Relaxed structures from a DFT study of the etch step *Al + *NH2 + HBr(g) → *Al-Br + NH3(g) (HBr turning NH2 into NH3) on AlN(10-10), with one NH2 on each top Al and one H on each top N

They can include metastable forms, forms that only their symmetry keeps from distorting, and reference structures, such as a clean host or a free molecule. Many lattices were held, and may come from another functional. Learned potentials proposed many of the starting structures, and made any amorphous part.

A slab (48 Al, 1 Br, 37 H and 60 N atoms), relaxed in r2SCAN+rVV10 with the first 72 atoms held:
146
Lattice="10.556 0 0 -4.6852 8.7729 0 0 0 27.5" pbc="T T F"
H 1.182 0.505 6
H 3.919 1.971 6
H 6.657 3.428 6
H -1.161 4.895 6
H 1.577 6.352 6
H 4.315 7.818 6
H 2.739 0.37 6.476
H 5.476 1.83 6.475
H 8.215 3.294 6.476
H 0.396 4.754 6.476
H 3.135 6.218 6.476
H 5.872 7.679 6.476
N 1.778 0.233 6.77
N 4.515 1.695 6.77
N 7.253 3.156 6.77
N -0.566 4.62 6.77
N 2.173 6.081 6.771
N 4.91 7.544 6.77
H 8.093 1.277 7.665
H 0.274 2.738 7.665
H 3.012 4.201 7.665
H 5.75 5.662 7.665
H -2.068 7.125 7.665
H 0.67 8.586 7.665
Al 1.391 0.721 8.49
Al 4.128 2.183 8.49
Al 6.866 3.645 8.49
Al -0.952 5.107 8.49
Al 1.786 6.569 8.49
Al 4.524 8.031 8.49
N 8.298 0.921 8.607
N 0.48 2.384 8.607
N 3.218 3.846 8.607
N 5.956 5.308 8.607
N -1.863 6.77 8.607
N 0.875 8.232 8.607
N 3.023 0.95 9.423
N 5.761 2.412 9.423
N -2.057 3.875 9.423
N 0.681 5.337 9.423
N 3.418 6.799 9.423
N -4.4 8.261 9.423
Al 6.633 0.752 9.457
Al 9.371 2.214 9.457
Al 1.553 3.676 9.457
Al 4.29 5.138 9.457
Al 7.028 6.6 9.457
Al -0.79 8.062 9.457
Al 0.003 0.001 11.213
N 6.924 0.212 11.232
Al 2.741 1.463 11.213
N -0.894 1.674 11.232
Al 5.479 2.925 11.213
N 1.843 3.136 11.232
Al -2.339 4.387 11.213
N 4.581 4.598 11.232
Al 0.398 5.849 11.213
N -3.237 6.06 11.232
Al 3.136 7.311 11.213
N -0.499 7.522 11.232
Al 5.278 0.001 12.131
N 1.648 0.213 12.116
Al 8.016 1.463 12.131
N 4.386 1.676 12.116
Al 0.198 2.925 12.131
N 7.124 3.138 12.116
Al 2.936 4.387 12.131
N -0.694 4.6 12.116
Al 5.673 5.849 12.131
N 2.043 6.062 12.116
Al -2.145 7.311 12.131
N 4.781 7.524 12.116
Al 1.371 0.734 13.908
N 8.293 0.944 13.919
Al 4.104 2.19 13.905
N 0.477 2.406 13.919
Al 6.846 3.654 13.902
N 3.211 3.865 13.915
Al -0.968 5.119 13.903
N 5.951 5.329 13.915
Al 1.765 6.582 13.907
N -1.863 6.793 13.915
Al 4.502 8.046 13.906
N 0.869 8.254 13.92
Al 6.649 0.726 14.823
N 3.015 0.943 14.814
Al -1.166 2.189 14.824
N 5.753 2.402 14.796
Al 1.568 3.653 14.825
N -2.061 3.865 14.795
Al 4.297 5.119 14.802
N 0.675 5.329 14.804
Al -3.511 6.587 14.801
N 3.414 6.796 14.808
Al -0.775 8.041 14.827
N -4.408 8.256 14.807
Al -0.007 0.02 16.592
N 6.925 0.21 16.611
Al 2.719 1.478 16.598
N 9.663 1.668 16.613
Al 5.451 2.94 16.561
N 1.844 3.138 16.613
Al -2.341 4.418 16.56
N 4.571 4.597 16.588
Al 0.394 5.871 16.583
N -3.234 6.066 16.584
Al 3.119 7.332 16.592
N -0.5 7.519 16.613
N 1.659 0.177 17.442
N 4.396 1.657 17.428
N 7.123 3.143 17.384
N -0.681 4.578 17.415
Al 5.683 5.83 17.435
N 2.058 6.04 17.431
N 4.794 7.491 17.441
Al 8.011 1.456 17.534
Al 2.937 4.371 17.543
Al -2.128 7.281 17.549
Al 0.207 2.896 17.562
Al 0.605 8.746 17.558
H 1.479 0.516 18.399
H 4.271 1.986 18.391
H 6.975 3.34 18.374
H -0.904 4.877 18.371
H 1.828 6.443 18.36
H 4.734 7.777 18.435
N 7.992 1.233 19.324
N 0.511 2.428 19.278
N 3.32 3.927 19.285
N 5.921 5.318 19.276
N -1.979 6.662 19.266
N 0.897 8.163 19.255
H 5.331 4.514 19.538
H 6.913 5.195 19.509
H 2.816 3.119 19.641
H 0.041 1.656 19.742
H -1.067 6.552 19.694
H 1.61 8.718 19.729
H 8.423 0.445 19.803
H 8.291 2.037 19.869
H 5.653 6.128 19.899
H 0.112 8.083 19.89
H 0.768 3.099 19.99
H 3.197 4.65 19.991
H -2.575 7.113 19.963
Br 5.655 8.052 20.804

A slab (48 Al, 1 Br, 34 H and 59 N atoms), relaxed in r2SCAN+rVV10 with the first 72 atoms held:
142
Lattice="10.556 0 0 -4.6852 8.7729 0 0 0 27.5" pbc="T T F"
H 1.182 0.505 6
H 3.919 1.971 6
H 6.657 3.428 6
H -1.161 4.895 6
H 1.577 6.352 6
H 4.315 7.818 6
H 2.739 0.37 6.476
H 5.476 1.83 6.475
H 8.215 3.294 6.476
H 0.396 4.754 6.476
H 3.135 6.218 6.476
H 5.872 7.679 6.476
N 1.778 0.233 6.77
N 4.515 1.695 6.77
N 7.253 3.156 6.77
N -0.566 4.62 6.77
N 2.173 6.081 6.771
N 4.91 7.544 6.77
H 8.093 1.277 7.665
H 0.274 2.738 7.665
H 3.012 4.201 7.665
H 5.75 5.662 7.665
H -2.068 7.125 7.665
H 0.67 8.586 7.665
Al 1.391 0.721 8.49
Al 4.128 2.183 8.49
Al 6.866 3.645 8.49
Al -0.952 5.107 8.49
Al 1.786 6.569 8.49
Al 4.524 8.031 8.49
N 8.298 0.921 8.607
N 0.48 2.384 8.607
N 3.218 3.846 8.607
N 5.956 5.308 8.607
N -1.863 6.77 8.607
N 0.875 8.232 8.607
N 3.023 0.95 9.423
N 5.761 2.412 9.423
N -2.057 3.875 9.423
N 0.681 5.337 9.423
N 3.418 6.799 9.423
N -4.4 8.261 9.423
Al 6.633 0.752 9.457
Al 9.371 2.214 9.457
Al 1.553 3.676 9.457
Al 4.29 5.138 9.457
Al 7.028 6.6 9.457
Al -0.79 8.062 9.457
Al 0.003 0.001 11.213
N 6.924 0.212 11.232
Al 2.741 1.463 11.213
N -0.894 1.674 11.232
Al 5.479 2.925 11.213
N 1.843 3.136 11.232
Al -2.339 4.387 11.213
N 4.581 4.598 11.232
Al 0.398 5.849 11.213
N -3.237 6.06 11.232
Al 3.136 7.311 11.213
N -0.499 7.522 11.232
Al 5.278 0.001 12.131
N 1.648 0.213 12.116
Al 8.016 1.463 12.131
N 4.386 1.676 12.116
Al 0.198 2.925 12.131
N 7.124 3.138 12.116
Al 2.936 4.387 12.131
N -0.694 4.6 12.116
Al 5.673 5.849 12.131
N 2.043 6.062 12.116
Al -2.145 7.311 12.131
N 4.781 7.524 12.116
Al 1.37 0.732 13.905
N 8.297 0.945 13.915
Al 4.107 2.195 13.903
N 0.476 2.406 13.916
Al 6.844 3.655 13.905
N 3.213 3.868 13.915
Al -0.974 5.119 13.905
N 5.953 5.33 13.921
Al 1.766 6.58 13.905
N -1.868 6.794 13.924
Al 4.502 8.043 13.904
N 0.873 8.254 13.92
Al 6.652 0.735 14.819
N 3.017 0.941 14.802
Al -1.169 2.196 14.816
N 5.752 2.405 14.801
Al 1.568 3.658 14.816
N -2.067 3.871 14.806
Al 4.302 5.118 14.819
N 0.669 5.331 14.801
Al 7.042 6.577 14.823
N 3.412 6.792 14.798
Al -0.769 8.044 14.819
N -4.406 8.251 14.804
Al 10.534 0.025 16.574
N 6.939 0.224 16.6
Al 2.73 1.492 16.574
N -0.888 1.684 16.6
Al 5.459 2.941 16.578
N 1.848 3.141 16.597
Al 8.198 4.399 16.585
N 4.581 4.598 16.601
Al 0.39 5.865 16.581
N -3.232 6.064 16.632
Al 3.118 7.331 16.575
N -0.493 7.527 16.62
N 1.651 0.2 17.418
N 4.395 1.642 17.425
N 7.123 3.115 17.424
N -0.69 4.575 17.425
N 2.053 6.03 17.413
N 4.786 7.502 17.421
Al 8.038 1.457 17.539
Al 0.221 2.906 17.532
Al 2.948 4.37 17.541
Al -2.139 7.326 17.488
Al 5.669 5.826 17.55
Al 0.635 8.759 17.554
H 1.84 6.45 18.337
H 1.44 0.548 18.365
H 4.18 1.987 18.371
H 6.904 3.472 18.367
H -0.832 4.886 18.392
H 4.577 7.854 18.367
N 0.597 2.414 19.246
N 3.289 3.825 19.25
N 1.139 8.232 19.208
N 8.442 0.993 19.255
N 5.935 5.263 19.268
H 9.412 1.098 19.538
H 1.559 2.541 19.547
H 2.066 8.476 19.537
H 4.251 3.887 19.566
H 6.8 5.554 19.71
Br -1.793 6.929 19.779
H 5.204 5.479 19.936
H 7.862 1.268 20.038
H -0.004 2.661 20.022
H 2.698 4.121 20.017
H 0.521 8.069 19.988

A slab (48 Al, 1 Br, 34 H and 59 N atoms), relaxed in r2SCAN+rVV10 with the first 72 atoms held:
142
Lattice="10.556 0 0 -4.6852 8.7729 0 0 0 27.5" pbc="T T F"
H 1.182 0.505 6
H 3.919 1.971 6
H 6.657 3.428 6
H -1.161 4.895 6
H 1.577 6.352 6
H 4.315 7.818 6
H 2.739 0.37 6.476
H 5.476 1.83 6.475
H 8.215 3.294 6.476
H 0.396 4.754 6.476
H 3.135 6.218 6.476
H 5.872 7.679 6.476
N 1.778 0.233 6.77
N 4.515 1.695 6.77
N 7.253 3.156 6.77
N -0.566 4.62 6.77
N 2.173 6.081 6.771
N 4.91 7.544 6.77
H 8.093 1.277 7.665
H 0.274 2.738 7.665
H 3.012 4.201 7.665
H 5.75 5.662 7.665
H -2.068 7.125 7.665
H 0.67 8.586 7.665
Al 1.391 0.721 8.49
Al 4.128 2.183 8.49
Al 6.866 3.645 8.49
Al -0.952 5.107 8.49
Al 1.786 6.569 8.49
Al 4.524 8.031 8.49
N 8.298 0.921 8.607
N 0.48 2.384 8.607
N 3.218 3.846 8.607
N 5.956 5.308 8.607
N -1.863 6.77 8.607
N 0.875 8.232 8.607
N 3.023 0.95 9.423
N 5.761 2.412 9.423
N -2.057 3.875 9.423
N 0.681 5.337 9.423
N 3.418 6.799 9.423
N -4.4 8.261 9.423
Al 6.633 0.752 9.457
Al 9.371 2.214 9.457
Al 1.553 3.676 9.457
Al 4.29 5.138 9.457
Al 7.028 6.6 9.457
Al -0.79 8.062 9.457
Al 0.003 0.001 11.213
N 6.924 0.212 11.232
Al 2.741 1.463 11.213
N -0.894 1.674 11.232
Al 5.479 2.925 11.213
N 1.843 3.136 11.232
Al -2.339 4.387 11.213
N 4.581 4.598 11.232
Al 0.398 5.849 11.213
N -3.237 6.06 11.232
Al 3.136 7.311 11.213
N -0.499 7.522 11.232
Al 5.278 0.001 12.131
N 1.648 0.213 12.116
Al 8.016 1.463 12.131
N 4.386 1.676 12.116
Al 0.198 2.925 12.131
N 7.124 3.138 12.116
Al 2.936 4.387 12.131
N -0.694 4.6 12.116
Al 5.673 5.849 12.131
N 2.043 6.062 12.116
Al -2.145 7.311 12.131
N 4.781 7.524 12.116
Al 1.371 0.732 13.904
N 8.297 0.944 13.915
Al 4.109 2.194 13.905
N 0.477 2.406 13.915
Al 6.844 3.655 13.904
N 3.213 3.866 13.914
Al -0.974 5.119 13.906
N 5.952 5.33 13.92
Al 1.765 6.581 13.903
N -1.866 6.792 13.925
Al 4.504 8.041 13.905
N 0.871 8.254 13.92
Al 6.652 0.735 14.817
N 3.018 0.939 14.804
Al -1.169 2.196 14.815
N 5.755 2.405 14.8
Al 1.568 3.657 14.814
N -2.067 3.87 14.805
Al 4.303 5.116 14.818
N 0.672 5.332 14.805
Al 7.042 6.575 14.824
N 3.41 6.789 14.795
Al -0.769 8.042 14.823
N -4.402 8.251 14.799
Al 10.537 0.023 16.57
N 6.932 0.217 16.597
Al 2.73 1.492 16.574
N -0.885 1.685 16.596
Al 5.469 2.943 16.579
N 1.848 3.141 16.596
Al 8.201 4.39 16.586
N 4.581 4.593 16.598
Al 0.391 5.862 16.584
N -3.23 6.054 16.63
Al 3.121 7.329 16.572
N -0.494 7.522 16.631
N 1.654 0.196 17.424
N 4.396 1.652 17.415
N 7.138 3.097 17.433
N -0.687 4.572 17.42
N 2.052 6.037 17.428
N 4.795 7.487 17.392
Al 8.048 1.426 17.544
Al 0.222 2.904 17.527
Al 2.95 4.366 17.541
Al 5.668 5.82 17.547
Al -2.145 7.316 17.493
Al 0.626 8.766 17.545
H 4.593 7.896 18.319
H 1.433 0.548 18.368
H 4.178 1.982 18.365
H 6.919 3.439 18.38
H -0.834 4.873 18.39
H 1.895 6.437 18.367
N 8.465 0.881 19.217
N 0.561 2.423 19.248
N 3.26 3.823 19.255
N 5.892 5.251 19.267
N 1.045 8.323 19.265
H 9.364 1.085 19.632
H 1.516 2.556 19.57
H 4.218 3.888 19.582
H 6.757 5.5 19.73
H 6.093 0.314 19.827
H 7.936 0.258 19.806
Br -1.835 6.84 19.783
H 0.325 7.886 19.826
H 5.155 5.498 19.919
H -0.058 2.66 20.014
H 2.66 4.14 20.008

A slab (48 Al, 1 Br, 34 H and 59 N atoms), relaxed in r2SCAN+rVV10 with the first 72 atoms held:
142
Lattice="10.556 0 0 -4.6852 8.7729 0 0 0 27.5" pbc="T T F"
H 1.182 0.505 6
H 3.919 1.971 6
H 6.657 3.428 6
H -1.161 4.895 6
H 1.577 6.352 6
H 4.315 7.818 6
H 2.739 0.37 6.476
H 5.476 1.83 6.475
H 8.215 3.294 6.476
H 0.396 4.754 6.476
H 3.135 6.218 6.476
H 5.872 7.679 6.476
N 1.778 0.233 6.77
N 4.515 1.695 6.77
N 7.253 3.156 6.77
N -0.566 4.62 6.77
N 2.173 6.081 6.771
N 4.91 7.544 6.77
H 8.093 1.277 7.665
H 0.274 2.738 7.665
H 3.012 4.201 7.665
H 5.75 5.662 7.665
H -2.068 7.125 7.665
H 0.67 8.586 7.665
Al 1.391 0.721 8.49
Al 4.128 2.183 8.49
Al 6.866 3.645 8.49
Al -0.952 5.107 8.49
Al 1.786 6.569 8.49
Al 4.524 8.031 8.49
N 8.298 0.921 8.607
N 0.48 2.384 8.607
N 3.218 3.846 8.607
N 5.956 5.308 8.607
N -1.863 6.77 8.607
N 0.875 8.232 8.607
N 3.023 0.95 9.423
N 5.761 2.412 9.423
N -2.057 3.875 9.423
N 0.681 5.337 9.423
N 3.418 6.799 9.423
N -4.4 8.261 9.423
Al 6.633 0.752 9.457
Al 9.371 2.214 9.457
Al 1.553 3.676 9.457
Al 4.29 5.138 9.457
Al 7.028 6.6 9.457
Al -0.79 8.062 9.457
Al 0.003 0.001 11.213
N 6.924 0.212 11.232
Al 2.741 1.463 11.213
N -0.894 1.674 11.232
Al 5.479 2.925 11.213
N 1.843 3.136 11.232
Al -2.339 4.387 11.213
N 4.581 4.598 11.232
Al 0.398 5.849 11.213
N -3.237 6.06 11.232
Al 3.136 7.311 11.213
N -0.499 7.522 11.232
Al 5.278 0.001 12.131
N 1.648 0.213 12.116
Al 8.016 1.463 12.131
N 4.386 1.676 12.116
Al 0.198 2.925 12.131
N 7.124 3.138 12.116
Al 2.936 4.387 12.131
N -0.694 4.6 12.116
Al 5.673 5.849 12.131
N 2.043 6.062 12.116
Al -2.145 7.311 12.131
N 4.781 7.524 12.116
Al 1.371 0.732 13.905
N 8.295 0.943 13.915
Al 4.109 2.195 13.903
N 0.476 2.405 13.915
Al 6.846 3.656 13.904
N 3.211 3.867 13.915
Al -0.971 5.121 13.905
N 5.95 5.329 13.919
Al 1.768 6.582 13.906
N -1.867 6.793 13.924
Al 4.503 8.043 13.904
N 0.87 8.253 13.921
Al 6.65 0.733 14.819
N 3.02 0.94 14.803
Al -1.171 2.194 14.816
N 5.755 2.405 14.796
Al 1.566 3.656 14.816
N -2.062 3.872 14.8
Al 4.301 5.116 14.819
N 0.674 5.334 14.807
Al 7.038 6.577 14.82
N 3.413 6.793 14.802
Al -0.771 8.041 14.822
N -4.404 8.252 14.802
Al 10.538 0.023 16.575
N 6.928 0.212 16.602
Al 2.732 1.494 16.572
N 9.658 1.673 16.598
Al 5.47 2.948 16.572
N 1.835 3.137 16.6
Al -2.352 4.401 16.579
N 4.566 4.593 16.599
Al 0.397 5.867 16.586
N 7.315 6.059 16.62
Al 3.131 7.334 16.581
N -0.501 7.519 16.631
N 1.657 0.202 17.417
N 4.4 1.658 17.417
N 7.142 3.111 17.41
N -0.679 4.58 17.425
N 2.061 6.047 17.43
N 4.803 7.497 17.427
Al 8.024 1.445 17.542
Al 0.202 2.894 17.532
Al 2.932 4.362 17.54
Al -2.158 7.315 17.487
Al 0.616 8.764 17.548
Al 5.664 5.807 17.555
H 6.912 3.521 18.334
H 1.487 0.569 18.365
H 4.221 2.028 18.362
H -0.859 4.87 18.393
H 1.892 6.423 18.374
H 4.632 7.869 18.372
N 0.404 2.31 19.247
N 5.822 5.095 19.209
N 8.285 0.859 19.251
N 3.098 3.754 19.251
N 0.929 8.252 19.274
H -0.228 1.574 19.548
H 2.458 3.016 19.529
H 5.115 4.447 19.536
H 7.671 0.116 19.571
H 0.216 7.68 19.713
Br -2.019 6.801 19.778
H 5.8 0.229 19.932
H 8.391 1.515 20.015
H 0.522 2.951 20.021
H 3.201 4.384 20.038
H 6.309 5.508 19.989

A slab (48 Al, 1 Br, 34 H and 59 N atoms), relaxed in r2SCAN+rVV10 with the first 72 atoms held:
142
Lattice="10.556 0 0 -4.6852 8.7729 0 0 0 27.5" pbc="T T F"
H 1.182 0.505 6
H 3.919 1.971 6
H 6.657 3.428 6
H -1.161 4.895 6
H 1.577 6.352 6
H 4.315 7.818 6
H 2.739 0.37 6.476
H 5.476 1.83 6.475
H 8.215 3.294 6.476
H 0.396 4.754 6.476
H 3.135 6.218 6.476
H 5.872 7.679 6.476
N 1.778 0.233 6.77
N 4.515 1.695 6.77
N 7.253 3.156 6.77
N -0.566 4.62 6.77
N 2.173 6.081 6.771
N 4.91 7.544 6.77
H 8.093 1.277 7.665
H 0.274 2.738 7.665
H 3.012 4.201 7.665
H 5.75 5.662 7.665
H -2.068 7.125 7.665
H 0.67 8.586 7.665
Al 1.391 0.721 8.49
Al 4.128 2.183 8.49
Al 6.866 3.645 8.49
Al -0.952 5.107 8.49
Al 1.786 6.569 8.49
Al 4.524 8.031 8.49
N 8.298 0.921 8.607
N 0.48 2.384 8.607
N 3.218 3.846 8.607
N 5.956 5.308 8.607
N -1.863 6.77 8.607
N 0.875 8.232 8.607
N 3.023 0.95 9.423
N 5.761 2.412 9.423
N -2.057 3.875 9.423
N 0.681 5.337 9.423
N 3.418 6.799 9.423
N -4.4 8.261 9.423
Al 6.633 0.752 9.457
Al 9.371 2.214 9.457
Al 1.553 3.676 9.457
Al 4.29 5.138 9.457
Al 7.028 6.6 9.457
Al -0.79 8.062 9.457
Al 0.003 0.001 11.213
N 6.924 0.212 11.232
Al 2.741 1.463 11.213
N -0.894 1.674 11.232
Al 5.479 2.925 11.213
N 1.843 3.136 11.232
Al -2.339 4.387 11.213
N 4.581 4.598 11.232
Al 0.398 5.849 11.213
N -3.237 6.06 11.232
Al 3.136 7.311 11.213
N -0.499 7.522 11.232
Al 5.278 0.001 12.131
N 1.648 0.213 12.116
Al 8.016 1.463 12.131
N 4.386 1.676 12.116
Al 0.198 2.925 12.131
N 7.124 3.138 12.116
Al 2.936 4.387 12.131
N -0.694 4.6 12.116
Al 5.673 5.849 12.131
N 2.043 6.062 12.116
Al -2.145 7.311 12.131
N 4.781 7.524 12.116
Al 1.37 0.733 13.901
N 8.293 0.942 13.918
Al 4.109 2.192 13.906
N 0.473 2.405 13.915
Al 6.846 3.658 13.903
N 3.215 3.866 13.919
Al -0.97 5.118 13.906
N 5.95 5.331 13.921
Al 1.765 6.582 13.903
N -1.865 6.79 13.92
Al 4.504 8.043 13.906
N 0.872 8.256 13.919
Al 6.648 0.732 14.822
N 3.013 0.939 14.794
Al -1.172 2.194 14.818
N 5.759 2.41 14.802
Al 1.565 3.655 14.818
N 8.488 3.869 14.802
Al 4.301 5.116 14.818
N 0.678 5.332 14.798
Al -3.509 6.58 14.818
N 3.412 6.791 14.806
Al -0.773 8.042 14.822
N -4.404 8.252 14.802
Al -0.001 0.035 16.572
N 6.922 0.209 16.614
Al 2.721 1.482 16.569
N 9.655 1.673 16.602
Al 5.467 2.943 16.579
N 1.832 3.133 16.597
Al -2.343 4.405 16.581
N 4.582 4.604 16.619
Al 0.394 5.868 16.577
N 7.317 6.061 16.619
Al 3.109 7.329 16.579
N -0.49 7.523 16.607
N 1.662 0.18 17.43
N 4.39 1.659 17.384
N 7.141 3.114 17.438
N -0.674 4.574 17.402
N 2.061 6.034 17.439
N 4.787 7.517 17.41
Al 5.275 0 17.538
Al 8.027 1.428 17.542
Al 0.2 2.907 17.537
Al 5.668 5.857 17.476
Al 2.933 4.343 17.557
Al -2.111 7.288 17.557
H 4.18 2.057 18.318
H -0.911 4.964 18.331
H 1.494 0.568 18.371
H 6.962 3.423 18.4
H 1.852 6.388 18.384
H 4.665 7.849 18.372
N 3.14 3.649 19.212
N -1.706 6.691 19.218
N 8.279 0.927 19.281
N 0.415 2.33 19.252
N 0.831 8.343 19.303
H -0.271 1.645 19.558
H 2.452 2.996 19.568
H -0.789 6.788 19.629
H 7.993 0.042 19.678
H 6.17 0.201 19.754
Br 5.84 5.46 19.78
H -2.383 6.483 19.936
H -0.014 8.389 19.863
H 8.302 1.604 20.033
H 0.549 2.988 20.01
H 3.648 4.075 19.971
